Relaxed structures from a DFT study of N on O's site at the prismatic stacking fault on (11-20) in ZnO (P63mc)

They can include metastable forms and reference structures, such as a clean host or a free molecule. Learned potentials proposed many of the starting structures, and made any amorphous part.

A guest at one site (NO119Zn120, charge -1), relaxed in r2SCAN:
240
Lattice="10.4233 0 0 0 11.2085 0 -2.6058 0 24.4823" pbc="T T T"
Zn -0.021 0.936 0.693
O 3.214 0.939 0.687
Zn 5.192 0.937 0.701
O 8.424 0.938 0.691
O 0.607 4.674 0.686
Zn 2.585 4.677 0.691
O 5.819 4.673 0.692
Zn 7.797 4.674 0.696
Zn -0.021 6.542 0.695
O 3.213 6.545 0.691
Zn 5.192 6.541 0.701
O 8.424 6.543 0.693
O 0.607 10.277 0.689
Zn 2.586 10.28 0.696
O 5.819 10.277 0.694
Zn 7.797 10.278 0.697
O 0.612 1.874 2.3
Zn 2.591 1.878 2.309
O 5.824 1.873 2.309
Zn 7.802 1.874 2.316
Zn -0.016 3.741 2.312
O 3.219 3.746 2.3
Zn 5.197 3.741 2.319
O 8.429 3.743 2.308
O 0.612 7.478 2.304
Zn 2.591 7.483 2.314
O 5.824 7.477 2.31
Zn 7.802 7.478 2.318
Zn -0.015 9.345 2.315
O 3.219 9.35 2.307
Zn 5.197 9.346 2.323
O 8.43 9.346 2.309
Zn -0.008 0.94 3.928
O 3.229 0.946 3.91
Zn 5.206 0.94 3.943
O 8.438 0.942 3.923
O 0.619 4.678 3.917
Zn 2.597 4.686 3.924
O 5.832 4.677 3.925
Zn 7.81 4.677 3.936
Zn -0.008 6.545 3.934
Zn 5.204 6.545 3.941
O 8.437 6.546 3.926
O 3.225 6.554 3.922
O 0.621 10.281 3.92
Zn 2.6 10.289 3.936
O 5.834 10.279 3.929
Zn 7.811 10.283 3.938
O 0.633 1.875 5.526
Zn 2.613 1.886 5.544
O 5.843 1.872 5.546
Zn 0.002 3.738 5.548
O 8.447 3.745 5.542
O 3.238 3.755 5.523
O 0.629 7.479 5.538
O 5.841 7.479 5.546
O 8.45 9.349 5.543
O 3.238 9.36 5.539
Zn 7.819 1.875 5.56
Zn 5.215 3.739 5.559
Zn 2.609 7.497 5.552
Zn 7.819 7.484 5.557
Zn 0.006 9.349 5.555
Zn 5.214 9.35 5.566
O 8.474 0.938 7.149
O 3.253 0.963 7.131
O 0.638 4.678 7.145
Zn 2.616 4.703 7.144
Zn 0.027 0.926 7.155
Zn 5.224 0.94 7.194
O 5.854 4.672 7.162
Zn 7.826 4.684 7.17
Zn 0.007 6.539 7.162
Zn 5.22 6.536 7.174
O 3.247 6.566 7.15
O 8.455 6.552 7.162
O 0.657 10.269 7.155
Zn 2.639 10.306 7.182
O 5.854 10.274 7.169
Zn 7.828 10.291 7.174
O 0.642 1.878 8.744
O 3.27 3.788 8.731
Zn 2.651 1.881 8.831
O 5.938 1.868 8.765
Zn 7.894 1.871 8.807
Zn 0.042 3.736 8.786
Zn 5.237 3.7 8.794
O 8.488 3.759 8.773
O 0.659 7.456 8.774
Zn 2.638 7.485 8.806
O 5.872 7.47 8.78
Zn 7.846 7.493 8.801
Zn 0.052 9.336 8.798
O 3.268 9.332 8.765
O 8.497 9.348 8.765
Zn 5.236 9.352 8.824
Zn 2.693 10.379 10.341
Zn 0.129 0.969 10.38
Zn 5.212 0.989 10.384
O 8.566 0.992 10.389
N 3.298 1.051 10.397
O 0.692 4.609 10.386
Zn 2.671 4.592 10.379
O 5.897 4.609 10.38
Zn 7.865 4.634 10.375
Zn 0.056 6.568 10.379
O 3.289 6.575 10.384
Zn 5.257 6.568 10.375
O 8.505 6.596 10.386
O 0.696 10.198 10.388
O 5.955 10.206 10.39
Zn 7.906 10.25 10.379
Zn 2.689 1.051 12.204
Zn 5.256 4.621 12.246
O 8.502 4.605 12.249
Zn 2.655 6.572 12.247
Zn 5.245 10.257 12.234
O 0.679 0.973 12.283
O 5.964 0.979 12.266
Zn 7.915 0.955 12.252
Zn 0.052 4.624 12.251
O 3.286 4.61 12.259
O 0.681 6.587 12.254
O 5.894 6.585 12.251
Zn 7.863 6.568 12.252
Zn 0.094 10.23 12.257
O 3.304 10.166 12.272
O 8.541 10.2 12.254
Zn 5.238 1.85 13.816
Zn 2.636 3.711 13.839
Zn 7.837 3.714 13.831
Zn 0.024 7.472 13.84
Zn 5.23 7.486 13.828
Zn 2.639 9.324 13.837
Zn 7.845 9.331 13.824
Zn 0.037 1.865 13.851
O 3.263 1.85 13.892
O 8.485 1.86 13.877
O 0.657 3.741 13.864
O 5.861 3.733 13.857
O 3.257 7.439 13.87
O 8.47 7.454 13.86
O 0.659 9.329 13.882
O 5.876 9.343 13.854
O 0.638 0.929 15.494
Zn 2.614 0.902 15.472
O 5.846 0.932 15.477
Zn 7.82 0.916 15.464
Zn 0 4.67 15.467
O 3.239 4.651 15.481
Zn 5.214 4.671 15.459
O 8.447 4.656 15.471
O 0.63 6.533 15.48
Zn 2.607 6.514 15.471
O 5.842 6.538 15.469
Zn 7.817 6.522 15.463
O 3.245 10.249 15.493
Zn 0.006 10.275 15.47
Zn 5.219 10.273 15.454
O 8.453 10.259 15.475
Zn -0.006 1.863 17.088
O 3.228 1.854 17.101
Zn 5.205 1.863 17.077
O 8.439 1.858 17.093
O 0.621 3.732 17.093
Zn 2.6 3.719 17.083
O 5.833 3.733 17.088
Zn 7.811 3.725 17.077
Zn -0.007 7.468 17.082
O 3.227 7.456 17.096
Zn 5.206 7.468 17.076
O 8.438 7.461 17.089
O 0.621 9.333 17.1
Zn 2.6 9.324 17.09
O 5.835 9.335 17.09
Zn 7.812 9.331 17.078
O 0.614 0.928 18.716
Zn 2.593 0.923 18.706
O 5.825 0.93 18.709
Zn 7.802 0.926 18.7
Zn -0.015 4.666 18.7
O 3.219 4.66 18.71
Zn 5.197 4.665 18.696
O 8.43 4.663 18.705
O 0.613 6.533 18.711
Zn 2.592 6.527 18.705
O 5.824 6.534 18.707
Zn 7.802 6.531 18.698
Zn -0.014 10.27 18.703
O 3.22 10.264 18.716
Zn 5.198 10.27 18.696
O 8.43 10.267 18.708
O -1.999 1.864 20.324
Zn -0.02 1.866 20.322
O 3.214 1.862 20.329
Zn 5.192 1.865 20.318
O 0.608 3.734 20.325
Zn 2.587 3.73 20.322
O 5.819 3.734 20.324
Zn 7.797 3.732 20.317
O -1.999 7.467 20.322
Zn -0.02 7.47 20.32
O 3.214 7.465 20.327
Zn 5.192 7.469 20.317
O 0.608 9.337 20.329
Zn 2.586 9.333 20.326
O 5.819 9.337 20.325
Zn 7.797 9.336 20.319
O 0.605 0.933 21.943
Zn 2.584 0.931 21.944
O 5.816 0.933 21.942
Zn 7.794 0.932 21.938
O -2.001 4.669 21.938
Zn -0.023 4.671 21.937
O 3.211 4.667 21.942
Zn 5.189 4.67 21.937
O 0.605 6.538 21.942
Zn 2.584 6.535 21.943
O 5.816 6.538 21.941
Zn 7.795 6.536 21.938
O -2.001 10.272 21.939
Zn -0.023 10.274 21.94
O 3.211 10.271 21.945
Zn 5.189 10.273 21.938
O -2.001 1.869 23.553
Zn -0.023 1.871 23.557
O 3.211 1.868 23.559
Zn 5.189 1.87 23.558
O 0.605 3.739 23.555
Zn 2.584 3.736 23.561
O 5.816 3.738 23.557
Zn 7.794 3.737 23.557
O -2.001 7.473 23.555
Zn -0.023 7.476 23.558
O 3.211 7.472 23.559
Zn 5.189 7.474 23.559
O 0.605 9.343 23.559
Zn 2.583 9.34 23.564
O 5.816 9.342 23.559
Zn 7.795 9.341 23.559

A guest at one site (NO119Zn120, charge -1), relaxed in r2SCAN:
240
Lattice="10.4233 0 0 0 11.2085 0 -2.6058 0 24.4823" pbc="T T T"
Zn -0.013 0.937 0.697
O 3.22 0.94 0.69
Zn 5.198 0.938 0.704
O 8.432 0.938 0.69
O 0.614 4.674 0.682
Zn 2.593 4.676 0.693
O 5.826 4.672 0.692
Zn 7.804 4.673 0.699
Zn -0.014 6.541 0.694
O 3.221 6.544 0.683
Zn 5.199 6.54 0.701
O 8.431 6.542 0.689
O 0.614 10.278 0.686
Zn 2.593 10.282 0.697
O 5.826 10.278 0.692
Zn 7.804 10.278 0.699
O 0.622 1.87 2.303
Zn 2.602 1.876 2.322
O 5.834 1.869 2.312
Zn 7.811 1.872 2.321
Zn -0.007 3.738 2.31
O 3.229 3.741 2.293
Zn 5.206 3.739 2.326
O 8.438 3.739 2.304
O 0.62 7.477 2.3
Zn 2.599 7.482 2.309
O 5.833 7.476 2.307
Zn 7.811 7.475 2.319
Zn -0.007 9.344 2.315
O 3.226 9.349 2.303
Zn 5.204 9.344 2.323
O 8.438 9.344 2.307
Zn 0.006 0.94 3.937
O 3.235 0.944 3.925
Zn 5.212 0.941 3.948
O 8.449 0.937 3.925
O 0.632 4.673 3.908
Zn 2.612 4.677 3.93
O 5.844 4.67 3.929
Zn 7.82 4.67 3.941
Zn 0.002 6.536 3.929
O 3.239 6.546 3.904
Zn 5.216 6.537 3.939
O 8.446 6.541 3.923
O 0.628 10.278 3.919
Zn 2.609 10.288 3.934
O 5.84 10.278 3.927
Zn 7.818 10.28 3.937
O 0.652 1.862 5.539
Zn 0.029 3.732 5.545
O 3.25 3.75 5.515
O 8.472 3.733 5.533
O 0.637 7.477 5.527
Zn 2.618 7.476 5.537
O 5.852 7.472 5.543
Zn 0.008 9.339 5.546
O 3.244 9.344 5.528
O 8.453 9.345 5.541
Zn 2.638 1.885 5.579
O 5.852 1.868 5.553
Zn 7.828 1.875 5.559
Zn 5.222 3.744 5.582
Zn 7.827 7.473 5.557
Zn 5.22 9.338 5.559
O 0.638 4.674 7.135
O 3.258 6.561 7.127
Zn 0.033 0.921 7.162
O 3.256 0.908 7.157
Zn 5.225 0.94 7.19
O 8.477 0.937 7.155
Zn 2.653 4.645 7.226
O 5.92 4.664 7.16
Zn 7.878 4.673 7.174
Zn 0.033 6.528 7.155
Zn 5.228 6.498 7.162
O 8.478 6.555 7.161
O 0.645 10.255 7.158
Zn 2.625 10.272 7.163
O 5.859 10.269 7.165
Zn 7.832 10.29 7.165
O 0.653 1.825 8.781
Zn 2.669 1.939 8.803
O 5.927 1.851 8.784
Zn 7.886 1.891 8.795
Zn 0.119 3.725 8.794
N 3.271 3.749 8.792
Zn 5.184 3.73 8.809
O 8.543 3.745 8.779
Zn 2.652 7.44 8.781
O 0.669 7.46 8.771
O 5.876 7.455 8.769
Zn 7.848 7.476 8.79
Zn 0.033 9.321 8.787
O 3.264 9.322 8.764
Zn 5.236 9.317 8.787
O 8.479 9.348 8.772
Zn 0.062 0.948 10.376
O 3.286 0.917 10.374
Zn 5.251 0.962 10.351
O 8.511 0.981 10.393
O 0.667 4.633 10.415
Zn 2.687 4.609 10.365
O 5.959 4.616 10.394
Zn 7.913 4.638 10.367
Zn 5.259 6.548 10.366
Zn 0.062 6.572 10.376
O 8.513 6.617 10.393
O 3.302 6.658 10.421
O 0.677 10.184 10.397
Zn 2.652 10.198 10.37
O 5.896 10.199 10.384
Zn 7.864 10.239 10.371
Zn 2.656 0.947 12.231
O 5.882 0.985 12.242
Zn 7.852 0.964 12.244
Zn 5.259 4.636 12.23
Zn 7.856 6.575 12.248
Zn 5.245 10.23 12.24
O 0.682 0.975 12.257
Zn 0.051 4.647 12.264
O 3.287 4.644 12.274
O 8.504 4.624 12.266
O 0.675 6.616 12.267
Zn 2.644 6.588 12.253
O 5.892 6.605 12.256
Zn 0.036 10.226 12.255
O 3.278 10.187 12.261
O 8.489 10.209 12.255
Zn 0.016 1.874 13.827
O 3.245 1.853 13.846
Zn 5.223 1.875 13.822
Zn 2.626 3.728 13.829
Zn 7.829 3.728 13.83
Zn 0.009 7.483 13.848
Zn 5.22 7.48 13.833
Zn 2.615 9.325 13.849
Zn 7.825 9.329 13.838
O 8.46 1.858 13.854
O 0.648 3.74 13.87
O 5.853 3.742 13.854
O 3.248 7.464 13.883
O 8.457 7.465 13.868
O 0.638 9.35 13.875
O 5.851 9.351 13.862
O 0.622 0.945 15.473
Zn 2.599 0.928 15.458
O 5.833 0.945 15.467
Zn 7.809 0.927 15.461
Zn -0.007 4.677 15.469
O 3.23 4.656 15.48
Zn 5.205 4.678 15.458
O 8.44 4.66 15.474
O 0.622 6.542 15.483
Zn 2.599 6.52 15.474
O 5.834 6.544 15.475
Zn 7.809 6.525 15.467
Zn -0.01 10.29 15.473
O 3.228 10.271 15.481
Zn 5.203 10.287 15.464
O 8.438 10.27 15.475
Zn -0.013 1.873 17.082
O 3.22 1.862 17.086
Zn 5.198 1.872 17.077
O 8.431 1.864 17.086
O 0.615 3.739 17.094
Zn 2.593 3.73 17.086
O 5.826 3.74 17.087
Zn 7.804 3.732 17.082
Zn -0.014 7.477 17.086
O 3.22 7.469 17.095
Zn 5.198 7.476 17.08
O 8.431 7.469 17.089
O 0.614 9.345 17.093
Zn 2.593 9.336 17.085
O 5.825 9.345 17.088
Zn 7.803 9.337 17.082
O 0.61 0.937 18.706
Zn 2.588 0.933 18.701
O 5.82 0.938 18.704
Zn 7.799 0.933 18.7
Zn -0.018 4.674 18.703
O 3.216 4.668 18.709
Zn 5.194 4.673 18.699
O 8.426 4.669 18.705
O 0.61 6.541 18.709
Zn 2.588 6.536 18.706
O 5.821 6.541 18.707
Zn 7.799 6.537 18.701
Zn -0.018 10.278 18.704
O 3.215 10.273 18.709
Zn 5.193 10.277 18.701
O 8.426 10.274 18.706
O -1.999 1.868 20.32
Zn -0.02 1.871 20.321
O 3.213 1.867 20.322
Zn 5.191 1.87 20.32
O 0.607 3.739 20.322
Zn 2.586 3.736 20.324
O 5.818 3.739 20.321
Zn 7.797 3.736 20.32
O -1.999 7.473 20.321
Zn -0.021 7.476 20.322
O 3.213 7.473 20.326
Zn 5.191 7.475 20.321
O 0.607 9.344 20.324
Zn 2.586 9.341 20.324
O 5.818 9.344 20.322
Zn 7.797 9.341 20.321
O 0.607 0.938 21.939
Zn 2.586 0.936 21.943
O 5.818 0.938 21.938
Zn 7.797 0.936 21.94
O -1.999 4.672 21.936
Zn -0.02 4.674 21.939
O 3.213 4.671 21.941
Zn 5.191 4.673 21.94
O 0.608 6.542 21.938
Zn 2.586 6.539 21.944
O 5.818 6.541 21.939
Zn 7.797 6.539 21.94
O -1.999 10.276 21.937
Zn -0.02 10.279 21.941
O 3.213 10.276 21.941
Zn 5.191 10.278 21.941
O -1.996 1.87 23.553
Zn -0.017 1.873 23.562
O 3.215 1.869 23.558
Zn 5.194 1.871 23.562
O 0.61 3.74 23.551
Zn 2.588 3.738 23.565
O 5.821 3.739 23.554
Zn 7.799 3.738 23.557
O -1.997 7.475 23.552
Zn -0.018 7.478 23.557
O 3.215 7.475 23.557
Zn 5.193 7.476 23.561
O 0.61 9.346 23.554
Zn 2.588 9.343 23.564
O 5.821 9.344 23.556
Zn 7.799 9.343 23.56

A guest at one site (NO119Zn120, charge -1), relaxed in r2SCAN:
240
Lattice="10.4233 0 0 0 11.2085 0 -2.6058 0 24.4823" pbc="T T T"
Zn -0.018 0.934 0.693
O 3.217 0.937 0.703
Zn 5.195 0.935 0.688
O 8.427 0.936 0.695
O 0.61 4.673 0.698
Zn 2.589 4.676 0.695
O 5.822 4.672 0.695
Zn 7.8 4.673 0.688
Zn -0.017 6.54 0.691
O 3.216 6.543 0.698
Zn 5.195 6.54 0.688
O 8.427 6.541 0.694
O 0.611 10.275 0.697
Zn 2.59 10.278 0.691
O 5.822 10.275 0.693
Zn 7.8 10.277 0.688
O 0.608 1.869 2.313
Zn 2.587 1.872 2.314
O 5.819 1.868 2.311
Zn 7.797 1.871 2.308
Zn -0.02 3.736 2.31
O 3.214 3.74 2.316
Zn 5.192 3.737 2.308
O 8.425 3.739 2.31
O 0.608 7.473 2.312
Zn 2.587 7.477 2.312
O 5.819 7.473 2.311
Zn 7.798 7.475 2.308
Zn -0.019 9.341 2.31
O 3.214 9.344 2.314
Zn 5.192 9.341 2.308
O 8.425 9.343 2.31
Zn -0.02 0.932 3.928
O 3.214 0.937 3.931
Zn 5.192 0.933 3.928
O 8.425 0.937 3.925
O 0.608 4.67 3.927
Zn 2.587 4.675 3.932
O 5.819 4.67 3.928
Zn 7.798 4.674 3.927
Zn -0.019 6.538 3.928
O 3.214 6.543 3.93
Zn 5.192 6.538 3.928
O 8.425 6.542 3.926
O 0.608 10.273 3.928
Zn 2.587 10.278 3.932
O 5.82 10.273 3.928
Zn 7.798 10.277 3.928
O 0.611 1.865 5.541
O 5.822 1.865 5.544
Zn 7.8 1.873 5.545
Zn -0.017 3.732 5.546
O 3.216 3.742 5.548
Zn 5.194 3.733 5.548
O 8.428 3.741 5.542
O 0.611 7.469 5.543
O 5.822 7.469 5.545
Zn 7.8 7.477 5.546
Zn -0.017 9.337 5.549
O 3.217 9.346 5.548
Zn 5.195 9.337 5.549
O 8.428 9.345 5.543
Zn 2.59 1.873 5.552
Zn 2.589 7.478 5.551
Zn -0.013 0.921 7.158
O 3.223 0.942 7.161
Zn 5.199 0.922 7.164
O 8.434 0.941 7.153
O 0.616 4.664 7.154
Zn 2.592 4.682 7.168
O 5.827 4.662 7.16
Zn 7.803 4.681 7.161
Zn -0.013 6.529 7.163
O 3.221 6.548 7.163
Zn 5.197 6.528 7.164
O 8.433 6.546 7.156
O 0.617 10.265 7.159
Zn 2.593 10.286 7.17
O 5.829 10.266 7.16
Zn 7.805 10.285 7.164
O 0.637 1.861 8.757
Zn 2.613 1.875 8.803
O 5.845 1.859 8.77
Zn 7.821 1.875 8.79
Zn 0.004 3.725 8.789
O 3.239 3.746 8.774
Zn 5.214 3.726 8.797
O 8.45 3.744 8.766
O 0.633 7.465 8.767
Zn 2.609 7.484 8.801
O 5.843 7.462 8.771
Zn 7.819 7.483 8.792
Zn 0.006 9.334 8.802
Zn 5.215 9.332 8.799
O 8.452 9.348 8.767
O 3.24 9.352 8.777
Zn 0.035 0.971 10.371
O 3.279 0.993 10.383
Zn 5.247 0.966 10.385
O 8.486 0.985 10.363
O 0.665 4.615 10.365
Zn 2.635 4.635 10.388
O 5.875 4.611 10.379
Zn 7.846 4.635 10.377
Zn 0.028 6.577 10.38
O 3.27 6.598 10.382
Zn 5.239 6.572 10.384
O 8.48 6.599 10.373
O 0.668 10.213 10.381
Zn 2.635 10.246 10.393
O 5.882 10.209 10.381
Zn 7.854 10.234 10.386
O 0.679 1.025 12.21
O 5.903 0.99 12.236
Zn 0.039 4.63 12.246
O 3.279 4.61 12.246
O 8.489 4.614 12.232
O 0.673 6.595 12.232
O 5.883 6.598 12.243
O 8.509 10.213 12.237
Zn 2.645 0.975 12.279
Zn 7.877 0.967 12.251
Zn 5.248 4.635 12.264
Zn 2.64 6.567 12.267
Zn 7.854 6.567 12.256
O 3.281 10.215 12.251
Zn 5.25 10.249 12.266
Zn 0.063 10.273 12.285
O 3.325 1.859 13.846
O 8.468 1.872 13.828
Zn 2.632 3.695 13.845
Zn 7.86 3.727 13.842
O 0.662 3.761 13.828
O 8.473 7.45 13.849
Zn 0.029 7.468 13.844
Zn 5.237 7.487 13.845
O 0.661 9.315 13.845
O 5.884 9.343 13.843
Zn 7.864 9.327 13.838
Zn 0.062 1.841 13.902
Zn 5.283 1.87 13.855
O 5.881 3.756 13.854
O 3.263 7.462 13.856
Zn 2.632 9.344 13.867
N 0.659 0.936 15.473
Zn 2.573 0.92 15.474
O 5.927 0.94 15.469
Zn 7.924 0.921 15.474
Zn 0.037 4.643 15.473
O 3.254 4.655 15.467
Zn 5.228 4.676 15.472
O 8.476 4.663 15.469
O 0.647 6.525 15.466
Zn 2.621 6.518 15.472
O 5.86 6.545 15.467
Zn 7.839 6.522 15.471
O 8.457 10.232 15.469
Zn 0.049 10.337 15.476
O 3.318 10.255 15.469
Zn 5.277 10.294 15.473
Zn 0.048 1.838 17.036
O 3.316 1.869 17.096
Zn 5.276 1.865 17.074
O 8.453 1.88 17.118
Zn 2.622 3.704 17.08
Zn 7.851 3.736 17.087
O 0.65 3.758 17.119
O 5.871 3.751 17.087
Zn 0.019 7.454 17.081
O 3.251 7.466 17.084
Zn 5.227 7.477 17.08
O 8.461 7.453 17.092
O 0.649 9.301 17.097
Zn 2.621 9.348 17.059
O 5.872 9.335 17.099
Zn 7.852 9.33 17.087
O 0.646 0.943 18.747
Zn 2.617 0.943 18.674
O 5.867 0.928 18.719
Zn 7.847 0.931 18.708
O -1.969 4.675 18.723
Zn 0.011 4.669 18.714
O 3.245 4.669 18.707
Zn 5.22 4.667 18.694
O 0.638 6.537 18.723
Zn 2.614 6.535 18.693
O 5.846 6.539 18.709
Zn 7.824 6.537 18.705
O -1.952 10.269 18.713
Zn 0.033 10.286 18.675
O 3.245 10.275 18.701
Zn 5.222 10.277 18.693
O -1.974 1.871 20.344
Zn 0.006 1.873 20.328
O 3.239 1.868 20.325
Zn 5.215 1.866 20.31
O 0.633 3.741 20.347
Zn 2.61 3.734 20.311
O 5.841 3.737 20.327
Zn 7.819 3.734 20.321
O -1.977 7.475 20.331
Zn 0.003 7.483 20.316
O 3.235 7.475 20.324
Zn 5.212 7.476 20.313
O 0.63 9.347 20.328
Zn 2.606 9.346 20.304
O 5.844 9.341 20.327
Zn 7.824 9.346 20.314
Zn 2.601 0.936 21.927
O 5.833 0.935 21.947
Zn 7.811 0.934 21.942
Zn -0.007 4.678 21.943
O 3.228 4.673 21.944
Zn 5.205 4.672 21.931
O 0.621 6.546 21.948
Zn 2.599 6.541 21.929
O 5.832 6.54 21.943
Zn 7.811 6.541 21.935
O -1.983 10.276 21.948
Zn -0.003 10.28 21.93
O 3.229 10.275 21.94
Zn 5.206 10.276 21.93
O 0.624 0.937 21.963
O -1.986 4.674 21.95
Zn 2.593 9.343 23.548
O -1.991 1.871 23.569
Zn -0.012 1.874 23.561
O 3.221 1.87 23.56
Zn 5.198 1.871 23.551
O 0.615 3.741 23.57
Zn 2.593 3.738 23.55
O 5.826 3.739 23.561
Zn 7.804 3.738 23.556
O -1.991 7.474 23.564
Zn -0.012 7.478 23.555
O 3.22 7.474 23.559
Zn 5.198 7.475 23.551
O 0.615 9.345 23.563
O 5.827 9.342 23.56
Zn 7.805 9.342 23.554

A guest at one site (NO119Zn120, charge -1), relaxed in r2SCAN:
240
Lattice="10.4233 0 0 0 11.2085 0 -2.6058 0 24.4823" pbc="T T T"
Zn 0.006 0.938 0.701
O 3.236 0.938 0.689
Zn 5.212 0.939 0.712
O 8.45 0.934 0.688
O 0.631 4.672 0.672
Zn 2.611 4.673 0.69
O 5.845 4.669 0.692
Zn 7.82 4.666 0.706
Zn 0.002 6.535 0.694
O 3.238 6.542 0.669
Zn 5.216 6.535 0.705
O 8.446 6.537 0.687
O 0.628 10.277 0.684
Zn 2.609 10.283 0.7
O 5.841 10.277 0.692
Zn 7.818 10.277 0.702
O 0.653 1.862 2.302
Zn 2.638 1.877 2.342
O 5.851 1.868 2.316
Zn 7.827 1.869 2.322
Zn 0.029 3.732 2.309
O 3.251 3.742 2.271
Zn 5.222 3.745 2.343
O 8.472 3.727 2.297
O 0.637 7.476 2.293
Zn 2.617 7.468 2.303
O 5.851 7.471 2.309
Zn 7.826 7.467 2.321
Zn 0.007 9.338 2.31
O 3.244 9.336 2.292
Zn 5.22 9.337 2.323
O 8.452 9.338 2.305
Zn 0.034 0.924 3.928
O 3.254 0.891 3.919
O 8.477 0.925 3.916
O 0.635 4.681 3.898
O 5.92 4.67 3.92
Zn 7.88 4.662 3.941
Zn 0.033 6.537 3.927
Zn 5.227 6.506 3.934
O 8.476 6.548 3.927
O 3.255 6.553 3.896
O 0.643 10.255 3.922
Zn 2.624 10.252 3.934
O 5.856 10.269 3.93
Zn 7.832 10.276 3.934
Zn 5.226 0.942 3.956
Zn 2.654 4.633 3.982
O 0.638 1.828 5.547
Zn 2.656 1.921 5.548
O 5.922 1.852 5.548
Zn 7.882 1.878 5.547
Zn 0.107 3.728 5.546
N 3.263 3.73 5.547
Zn 5.178 3.728 5.549
O 8.53 3.735 5.547
Zn 2.644 7.432 5.546
O 0.658 7.466 5.546
O 5.858 7.459 5.548
Zn 7.834 7.467 5.547
Zn 0.022 9.327 5.546
O 3.252 9.316 5.547
Zn 5.228 9.325 5.547
O 8.464 9.339 5.547
Zn 5.226 0.932 7.135
Zn 2.653 4.643 7.107
Zn 7.881 4.671 7.148
Zn 0.034 0.914 7.161
O 3.256 0.897 7.174
O 8.478 0.931 7.177
O 0.637 4.674 7.195
O 5.923 4.663 7.174
Zn 0.033 6.528 7.16
Zn 5.226 6.496 7.155
O 3.256 6.56 7.196
O 8.478 6.555 7.166
O 0.645 10.247 7.171
Zn 2.624 10.261 7.154
O 5.858 10.262 7.164
Zn 7.832 10.285 7.155
O 0.666 1.853 8.784
Zn 2.65 1.887 8.76
O 5.863 1.859 8.774
Zn 7.838 1.879 8.78
Zn 0.039 3.722 8.793
Zn 5.235 3.736 8.763
O 8.484 3.737 8.792
O 3.264 3.752 8.817
O 0.649 7.465 8.794
Zn 2.627 7.477 8.799
O 5.863 7.46 8.779
Zn 7.837 7.476 8.781
Zn 0.017 9.327 8.793
O 3.257 9.345 8.793
Zn 5.231 9.327 8.781
O 8.464 9.347 8.782
Zn 0.035 0.97 10.37
O 3.27 0.999 10.388
Zn 5.239 0.971 10.362
O 8.486 0.995 10.389
O 0.668 4.606 10.407
Zn 2.641 4.639 10.387
O 5.879 4.606 10.39
Zn 7.848 4.636 10.369
Zn 0.031 6.561 10.375
O 3.274 6.606 10.409
Zn 5.243 6.565 10.368
O 8.483 6.598 10.39
O 0.664 10.216 10.393
O 5.876 10.216 10.386
Zn 7.846 10.247 10.369
Zn 2.636 10.253 10.369
Zn 2.63 0.977 12.246
O 5.869 0.998 12.247
Zn 7.839 0.972 12.246
Zn 5.235 4.637 12.248
Zn 7.84 6.573 12.249
Zn 5.232 10.245 12.245
O 0.658 0.997 12.254
Zn 0.021 4.636 12.259
O 3.266 4.62 12.271
O 8.474 4.612 12.255
O 0.656 6.6 12.259
Zn 2.626 6.578 12.261
O 5.871 6.6 12.253
Zn 0.022 10.244 12.251
O 3.263 10.222 12.255
O 8.474 10.217 12.251
Zn -0.003 1.879 13.838
Zn 5.21 1.879 13.834
Zn 2.604 3.729 13.847
Zn 7.814 3.729 13.838
Zn -0.004 7.487 13.84
Zn 5.21 7.485 13.835
Zn 2.604 9.338 13.838
Zn 7.813 9.334 13.835
O 3.233 1.861 13.861
O 8.444 1.86 13.858
O 0.627 3.746 13.867
O 5.839 3.747 13.861
O 3.234 7.471 13.868
O 8.443 7.466 13.859
O 0.627 9.354 13.861
O 5.837 9.355 13.857
O 0.612 0.945 15.473
Zn 2.588 0.926 15.471
O 5.823 0.945 15.47
Zn 7.799 0.926 15.468
Zn -0.018 4.686 15.473
O 3.218 4.666 15.479
Zn 5.194 4.685 15.469
O 8.429 4.665 15.471
Zn 2.589 6.531 15.474
Zn 7.799 6.53 15.468
O 0.612 6.55 15.473
O 5.823 6.55 15.471
Zn -0.018 10.289 15.47
O 3.218 10.27 15.474
Zn 5.194 10.288 15.468
O 8.429 10.269 15.47
Zn -0.019 1.875 17.087
O 3.214 1.867 17.088
Zn 5.193 1.875 17.085
O 8.426 1.867 17.085
O 0.609 3.743 17.087
Zn 2.587 3.735 17.091
O 5.82 3.743 17.086
Zn 7.798 3.734 17.084
Zn -0.019 7.481 17.086
O 3.214 7.473 17.09
Zn 5.192 7.48 17.085
O 8.425 7.472 17.085
O 0.608 9.348 17.086
Zn 2.587 9.34 17.088
O 5.82 9.348 17.085
Zn 7.798 9.339 17.084
O 0.608 0.94 18.704
Zn 2.587 0.935 18.709
O 5.819 0.939 18.703
Zn 7.798 0.935 18.704
Zn -0.02 4.676 18.704
O 3.214 4.671 18.707
Zn 5.192 4.675 18.706
O 8.425 4.671 18.701
O 0.608 6.544 18.702
Zn 2.587 6.539 18.709
O 5.819 6.544 18.703
Zn 7.798 6.539 18.704
Zn -0.019 10.281 18.705
O 3.214 10.276 18.706
Zn 5.192 10.28 18.706
O 8.425 10.275 18.702
O -1.996 1.869 20.318
Zn -0.016 1.873 20.327
O 3.216 1.869 20.323
Zn 5.194 1.871 20.327
O 0.611 3.74 20.314
Zn 2.589 3.738 20.33
O 5.821 3.739 20.319
Zn 7.799 3.737 20.322
O -1.996 7.475 20.316
Zn -0.018 7.479 20.322
O 3.216 7.475 20.322
Zn 5.194 7.476 20.326
O 0.61 9.346 20.318
Zn 2.589 9.343 20.328
O 5.821 9.345 20.32
Zn 7.8 9.342 20.324
O 0.615 0.939 21.936
O 5.826 0.936 21.937
Zn 7.805 0.936 21.944
O -1.991 4.673 21.929
Zn -0.013 4.676 21.939
O 3.221 4.672 21.939
Zn 5.198 4.673 21.946
O 0.615 6.543 21.929
Zn 2.593 6.54 21.948
O 5.826 6.541 21.936
Zn 7.804 6.54 21.941
O -1.991 10.276 21.933
Zn -0.013 10.281 21.944
O 3.22 10.276 21.939
Zn 5.198 10.277 21.946
Zn 2.593 0.937 21.951
O -1.983 1.869 23.55
O 0.624 3.738 23.537
O -1.986 7.476 23.547
O 0.621 9.347 23.55
Zn -0.003 1.873 23.569
O 3.228 1.868 23.558
Zn 5.206 1.869 23.567
Zn 2.601 3.738 23.572
O 5.833 3.737 23.551
Zn 7.811 3.736 23.556
Zn -0.007 7.48 23.556
O 3.227 7.475 23.555
Zn 5.205 7.473 23.566
Zn 2.599 9.343 23.569
O 5.832 9.342 23.553
Zn 7.811 9.343 23.562
